Relaxed point defects in V2C (Pbcn)

Each is one defect in a periodic cell, named by the atoms that it adds and removes. Nearby atoms may have rearranged, and its site needn't be the most stable one. Unless it was free, the lattice is the bulk crystal's, which may come from another functional.

Tl in place of one V atom (C32TlV63), relaxed in r2SCAN:
96
Lattice="9.0222 -5.7379 0 18.0444 0 0 -9.0222 11.4757 10.0048" pbc="T T T"
Tl 9.926 -5.112 0.324
V 19.141 -5.071 0.38
V 23.642 -5.078 0.378
V 14.638 -5.047 0.377
V 5.667 -2.19 0.392
V 10.164 -2.182 0.382
V 14.678 -2.199 0.376
V 19.256 -2.221 0.402
C 13.529 -3.589 1.247
C 22.573 -3.612 1.248
C 6.753 -0.687 1.246
C 18.056 -3.586 1.254
C 8.866 -3.363 1.326
C 20.435 -0.832 1.317
C 11.269 -0.727 1.252
C 15.771 -0.72 1.265
V 12.352 -2.217 2.116
V 16.902 -2.186 2.12
V 3.428 0.647 2.125
V 7.931 0.693 2.132
V 12.441 0.651 2.117
V 16.898 0.716 2.137
V 21.436 -2.271 2.162
V 7.774 -2.108 2.252
V 5.606 -0.659 2.893
V 10.11 -0.665 2.89
V 14.627 -0.679 2.882
V 19.141 -0.665 2.867
V 1.105 2.205 2.889
V 5.673 2.197 2.874
V 10.196 2.197 2.884
V 14.692 2.19 2.898
C 2.249 0.726 3.737
C 11.283 0.715 3.744
C 4.512 3.574 3.742
C 6.771 0.73 3.762
C 15.785 0.715 3.766
C -0.006 3.607 3.8
C 9.041 3.595 3.75
C 13.551 3.59 3.774
V 3.35 2.192 4.623
V 7.874 2.209 4.621
V 12.38 2.189 4.628
V 3.414 5.046 4.588
V 7.939 5.067 4.626
V 12.445 5.075 4.631
V 16.877 2.199 4.663
V -1.082 5.096 4.653
V 5.613 0.68 5.387
V 10.134 0.672 5.379
V 14.639 0.662 5.384
V 19.146 0.664 5.379
V 1.175 3.524 5.391
V 5.676 3.541 5.379
V 10.192 3.541 5.382
V 14.718 3.542 5.38
C 4.513 2.15 6.248
C 13.563 2.167 6.247
C 2.281 5.001 6.22
C 9.039 2.149 6.252
C 18.062 2.142 6.265
C -2.254 5.03 6.264
C 6.779 5.01 6.254
C 11.282 5.022 6.255
V 3.507 6.358 7.026
V 3.355 3.527 7.126
V 7.871 3.533 7.124
V 12.377 3.541 7.115
V 16.896 3.552 7.119
V -1.089 6.425 7.128
V 7.941 6.405 7.118
V 12.442 6.409 7.128
V 1.171 5.045 7.854
V 5.625 5.062 7.887
V 10.115 5.066 7.885
V 14.618 5.083 7.883
V -3.353 7.938 7.88
V 1.186 7.943 7.883
V 10.186 7.937 7.894
V 5.695 7.951 7.879
C 2.406 6.477 8.612
C 6.777 6.466 8.749
C 4.512 9.333 8.745
C -2.265 6.477 8.753
C 11.278 6.453 8.755
C -4.508 9.32 8.756
C -0.008 9.332 8.759
C 9.053 9.34 8.759
V 3.37 7.927 9.59
V 7.886 7.934 9.619
V 12.372 7.926 9.629
V -1.231 8.003 9.645
V 7.784 10.694 9.561
V -5.566 10.811 9.626
V -1.093 10.835 9.629
V 3.411 10.801 9.625

Tl in place of one C atom (C31TlV64), relaxed in r2SCAN:
96
Lattice="9.0222 -5.7379 0 18.0444 0 0 -9.0222 11.4757 10.0048" pbc="T T T"
V 1.005 0.25 0.259
V 14.603 -5.072 0.389
V 19.161 -4.961 0.381
V 23.715 -5.026 0.392
V 19.215 -2.263 0.365
V 5.681 -2.196 0.37
V 14.715 -2.218 0.393
C 22.57 -3.579 1.24
Tl 9.952 -3.231 1.178
C 13.515 -3.588 1.252
C 18.013 -3.578 1.283
C 20.34 -0.8 1.269
C 6.754 -0.702 1.254
C 15.801 -0.708 1.261
C 11.372 -0.605 1.263
V 12.387 -2.155 2.11
V 16.894 -2.174 2.136
V 21.403 -2.219 2.136
V 3.375 0.669 2.111
V 7.912 0.684 2.135
V 16.955 0.669 2.144
V 7.728 -2.154 2.25
V 12.466 0.714 2.188
V 10.104 -0.719 2.819
V 5.59 -0.669 2.888
V 14.619 -0.673 2.869
V 19.176 -0.717 2.903
V 5.645 2.196 2.878
V 10.166 2.187 2.908
V 14.688 2.201 2.883
V 1.007 1.993 3.513
C 20.381 0.608 3.813
C 6.736 0.735 3.759
C 11.241 0.685 3.755
C 15.767 0.719 3.751
C -0.072 3.646 3.83
C 4.49 3.579 3.75
C 9.023 3.596 3.765
C 13.536 3.564 3.762
V 3.353 2.174 4.641
V 7.847 2.205 4.612
V 12.351 2.185 4.639
V -1.13 5.098 4.648
V 3.397 5.051 4.624
V 7.949 5.098 4.631
V 16.795 2.222 4.674
V 12.482 5.041 4.663
V 5.604 0.67 5.4
V 10.096 0.662 5.366
V 14.579 0.656 5.368
V 5.65 3.536 5.369
V 10.188 3.504 5.378
V 14.678 3.532 5.395
V 19.131 0.656 5.466
V 1.108 3.549 5.469
C 9.011 2.136 6.24
C 2.262 5.021 6.243
C 6.72 5.025 6.232
C 11.337 4.958 6.233
C 4.503 2.136 6.26
C 18.002 2.124 6.298
C 13.506 2.153 6.267
C 15.773 5.01 6.265
V 3.337 3.521 7.119
V 7.812 3.531 7.058
V 16.869 3.526 7.147
V -1.089 6.391 7.111
V 3.398 6.396 7.13
V 7.827 6.44 7.116
V 12.437 6.391 7.134
V 12.341 3.529 7.19
V 9.983 5.157 7.658
V 1.083 5.006 7.835
V 5.576 5.06 7.876
V 14.653 5.062 7.89
V -3.365 7.927 7.876
V 1.116 7.93 7.885
V 5.656 7.929 7.883
V 10.187 7.91 7.896
C -0.075 9.388 8.638
C 2.232 6.421 8.738
C -2.235 6.462 8.738
C 6.728 6.447 8.769
C 11.278 6.353 8.766
C -4.509 9.31 8.752
C 4.541 9.323 8.778
C 9.008 9.286 8.757
V 3.346 7.918 9.61
V 7.849 7.917 9.646
V 12.377 7.926 9.617
V -1.221 7.976 9.553
V 1.558 9.971 9.623
V -5.587 10.782 9.615
V -1.109 10.816 9.628
V 7.892 10.755 9.604
V 3.661 10.924 9.702
